Relaxed structures from a DFT study of the aqueous equilibrium [Cu(H2O)6]²⁺ + C7H5N2⁻ ⇌ [Cu(C7H6N2)(OH)(H2O)3]⁺ + 2 H2O; ligand, in any protonation state: benzimidazole

They can include metastable forms and fragments. Learned potentials proposed many of the starting structures.

A dissolved species (7 C, 1 Cu, 13 H, 2 N and 4 O atoms, charge +1, doublet), relaxed in B3LYP-D4 in a continuum of water:
27
pbc="F F F"
Cu 1.742 -0.793 0.46
C -1.792 0.914 -1.029
C -3.178 1.074 -0.946
C -3.822 0.406 0.094
C -3.107 -0.39 1.018
C -1.726 -0.545 0.933
C -1.069 0.123 -0.109
N 0.278 0.166 -0.459
C 0.364 0.936 -1.533
N -0.843 1.407 -1.909
H -3.725 1.688 -1.664
H -4.905 0.5 0.199
H -3.655 -0.896 1.817
H -1.171 -1.159 1.645
H 1.285 1.174 -2.063
O 2.929 -1.94 1.368
O 1.399 0.387 2.171
O 3.362 0.559 -0.488
O 1.729 -2.225 -1.086
H 2.188 0.513 2.723
H 2.063 -3.079 -0.762
H 4.219 0.318 -0.102
H 3.261 -1.529 2.179
H 0.844 -2.408 -1.442
H 1.092 1.283 1.952
H 3.247 1.496 -0.263
H -1.011 2.019 -2.706

A dissolved species (7 C, 1 Cu, 15 H, 2 N and 5 O atoms, charge +1, doublet), relaxed in B3LYP-D4 in a continuum of water:
30
pbc="F F F"
Cu -0.382 -1.497 0.995
C 0.35 1.409 -1.989
C 0.761 2.683 -2.391
C 1.158 3.559 -1.384
C 1.143 3.174 -0.024
C 0.732 1.903 0.371
C 0.333 1.008 -0.633
N -0.122 -0.308 -0.572
C -0.367 -0.676 -1.82
N -0.101 0.311 -2.7
H 0.767 2.972 -3.444
H 1.487 4.567 -1.649
H 1.46 3.893 0.735
H 0.716 1.617 1.423
H -0.738 -1.652 -2.125
O -0.641 -2.728 2.41
O 1.76 -1.119 1.695
O -2.472 -2.05 0.137
O 0.4 -3.238 -0.212
O -1.325 0.12 2.208
H -0.216 0.244 -3.709
H -0.676 -2.251 3.251
H 2.009 -0.197 1.865
H 1.852 -1.562 2.553
H -2.94 -2.508 0.852
H -3.001 -1.254 -0.034
H 1.271 -3.047 -0.595
H 0.563 -3.952 0.426
H -2.079 -0.256 2.689
H -1.703 0.836 1.672

A dissolved species (7 C, 1 Cu, 11 H, 2 N and 3 O atoms, charge +1, doublet), relaxed in B3LYP-D4 in a continuum of water:
24
pbc="F F F"
Cu 2.109 -0.618 -0.502
C -2.007 -0.491 0.309
C -3.132 0.214 0.75
C -2.924 1.533 1.15
C -1.641 2.126 1.113
C -0.524 1.42 0.674
C -0.722 0.094 0.267
N 0.172 -0.858 -0.214
C -0.531 -1.958 -0.446
N -1.835 -1.786 -0.15
H -4.119 -0.249 0.778
H -3.773 2.123 1.502
H -1.526 3.163 1.438
H 0.469 1.874 0.647
H -0.127 -2.894 -0.829
O 2.67 -1.915 0.738
O 1.755 0.759 -1.964
O 4.083 -0.322 -0.925
H 1.903 -2.287 1.197
H 4.641 -0.681 -0.214
H 0.866 1.153 -1.98
H -2.558 -2.496 -0.255
H 4.377 0.595 -1.058
H 2.376 1.504 -2.027

A dissolved species (7 C, 1 Cu, 13 H, 2 N and 4 O atoms, charge +1, doublet), relaxed in B3LYP-D4 in a continuum of water:
27
pbc="F F F"
Cu -0.821 1.371 -1.355
C 1.326 -0.432 1.801
C 1.558 -1.505 2.667
C 0.743 -2.624 2.508
C -0.266 -2.667 1.52
C -0.492 -1.597 0.658
C 0.322 -0.464 0.807
N 0.35 0.748 0.119
C 1.316 1.469 0.671
N 1.926 0.809 1.675
H 2.339 -1.463 3.429
H 0.886 -3.487 3.163
H -0.884 -3.564 1.431
H -1.272 -1.634 -0.103
H 1.6 2.475 0.367
O -1.843 2.222 -2.692
O 0.841 2.362 -2.233
O -0.723 -0.616 -2.474
O -2.513 1.152 -0.106
H 2.694 1.173 2.236
H -2.744 1.869 -2.717
H 0.582 2.631 -3.13
H 1.631 1.808 -2.345
H -0.673 -0.453 -3.429
H 0.063 -1.147 -2.268
H -3.358 1.256 -0.574
H -2.587 0.309 0.372

A dissolved species with 12 outer waters (7 C, 1 Cu, 39 H, 2 N and 17 O atoms, charge +1, doublet), relaxed in B3LYP-D4 in a continuum of water:
66
pbc="F F F"
Cu 0.103 -0.555 0.732
C 1.012 1.693 -2.727
C 1.538 2.831 -3.348
C 2.018 3.836 -2.511
C 1.97 3.708 -1.105
C 1.444 2.574 -0.49
C 0.961 1.552 -1.321
N 0.375 0.324 -1.03
C 0.096 -0.238 -2.2
N 0.456 0.536 -3.24
H 1.567 2.922 -4.435
H 2.439 4.744 -2.95
H 2.353 4.521 -0.484
H 1.403 2.488 0.593
H -0.369 -1.213 -2.323
O -0.122 -1.567 2.352
O 2.094 -0.111 1.233
O -1.505 -1.542 -0.096
O 1.723 -3.169 -1.01
O -0.854 1.375 1.662
H 0.326 0.304 -4.246
H 0.438 -1.208 3.065
H 2.063 0.67 1.834
H 2.509 -0.836 1.78
H -1.858 -2.323 0.4
H -2.265 -0.914 -0.194
H 2.31 -2.384 -1.031
H 1.579 -3.363 -0.058
H -1.692 1.098 2.101
H -1.154 1.948 0.918
O 0.113 0.058 -5.98
H -0.702 0.553 -6.239
H -0.061 -0.863 -6.228
O -3.487 0.322 -0.154
H -3.594 0.386 0.828
H -4.364 0.116 -0.51
O 1.577 -0.542 4.53
H 1.537 0.38 4.184
H 1.324 -0.492 5.463
O 3.195 -2.014 2.801
H 2.73 -1.637 3.579
H 2.627 -2.765 2.513
O -3.305 0.464 2.556
H -3.895 0.916 3.176
H -3.106 -0.429 2.947
O 1.268 -3.688 1.718
H 0.885 -4.513 2.049
H 0.64 -2.944 1.988
O 1.397 1.789 3.092
H 0.512 1.812 2.646
H 1.663 2.709 3.236
O -2.094 1.596 -6.59
H -2.349 1.58 -7.527
H -2.894 1.318 -6.117
O 3.365 -0.842 -1.137
H 4.291 -1.024 -0.922
H 2.998 -0.418 -0.331
O -2.533 -3.69 1.229
H -3.422 -3.907 0.91
H -2.669 -3.206 2.079
O -2.464 -1.964 3.324
H -2.393 -2.212 4.258
H -1.509 -1.796 2.992
O -2.076 2.69 -0.459
H -2.643 1.888 -0.527
H -1.518 2.674 -1.252

A dissolved species with 12 outer waters (7 C, 1 Cu, 37 H, 2 N and 16 O atoms, charge +1, doublet), relaxed in B3LYP-D4 in a continuum of water:
63
pbc="F F F"
Cu 0.179 0.435 -0.589
C 2.329 -2.115 1.974
C 2.475 -3.364 2.586
C 1.558 -4.349 2.221
C 0.534 -4.093 1.279
C 0.393 -2.847 0.673
C 1.309 -1.849 1.033
N 1.431 -0.527 0.619
C 2.462 -0.021 1.274
N 3.033 -0.93 2.093
H 3.267 -3.553 3.312
H 1.633 -5.341 2.671
H -0.162 -4.895 1.023
H -0.397 -2.651 -0.051
H 2.823 1 1.181
O -1.065 1.345 -1.763
O 1.665 1.803 -0.992
O 0.51 -1.156 -2.203
O -1.354 0.009 0.698
H 3.839 -0.757 2.69
H -1.922 0.899 -1.689
H 1.435 2.643 -1.474
H 2.452 1.399 -1.439
H 0.491 -0.631 -3.029
H 1.415 -1.53 -2.133
H -2.11 -0.557 0.384
H -1.091 -0.247 1.63
O -0.651 -2.791 4.375
H -1.496 -3.257 4.275
H -0.032 -3.292 3.818
O -3.515 -1.19 -0.294
H -3.932 -1.885 0.237
H -4.098 -0.395 -0.193
O 3.104 -2.118 -1.807
H 3.514 -2.76 -2.407
H 3.196 -2.503 -0.92
O -1.505 3.79 -0.952
H -2.221 4.162 -1.489
H -1.371 2.846 -1.296
O -2.66 2.368 1.2
H -2.145 1.549 0.995
H -2.297 3.034 0.574
O 3.817 0.564 -2.059
H 3.943 0.729 -3.006
H 3.619 -0.398 -1.993
O 0.884 3.349 -4.774
H 0.526 2.438 -4.619
H 0.22 3.792 -5.324
O -2.176 1.934 3.92
H -3.035 1.805 4.35
H -2.391 2.208 2.998
O -0.051 0.862 -4.117
H -0.521 1.089 -3.248
H -0.747 0.562 -4.721
O 1.017 4.154 -2.135
H 0.914 3.953 -3.096
H 0.105 4.195 -1.772
O -0.615 -0.271 3.204
H -0.721 -1.125 3.679
H -1.209 0.389 3.626
O -4.846 1.194 -0.026
H -5.613 1.2 0.567
H -4.144 1.7 0.453
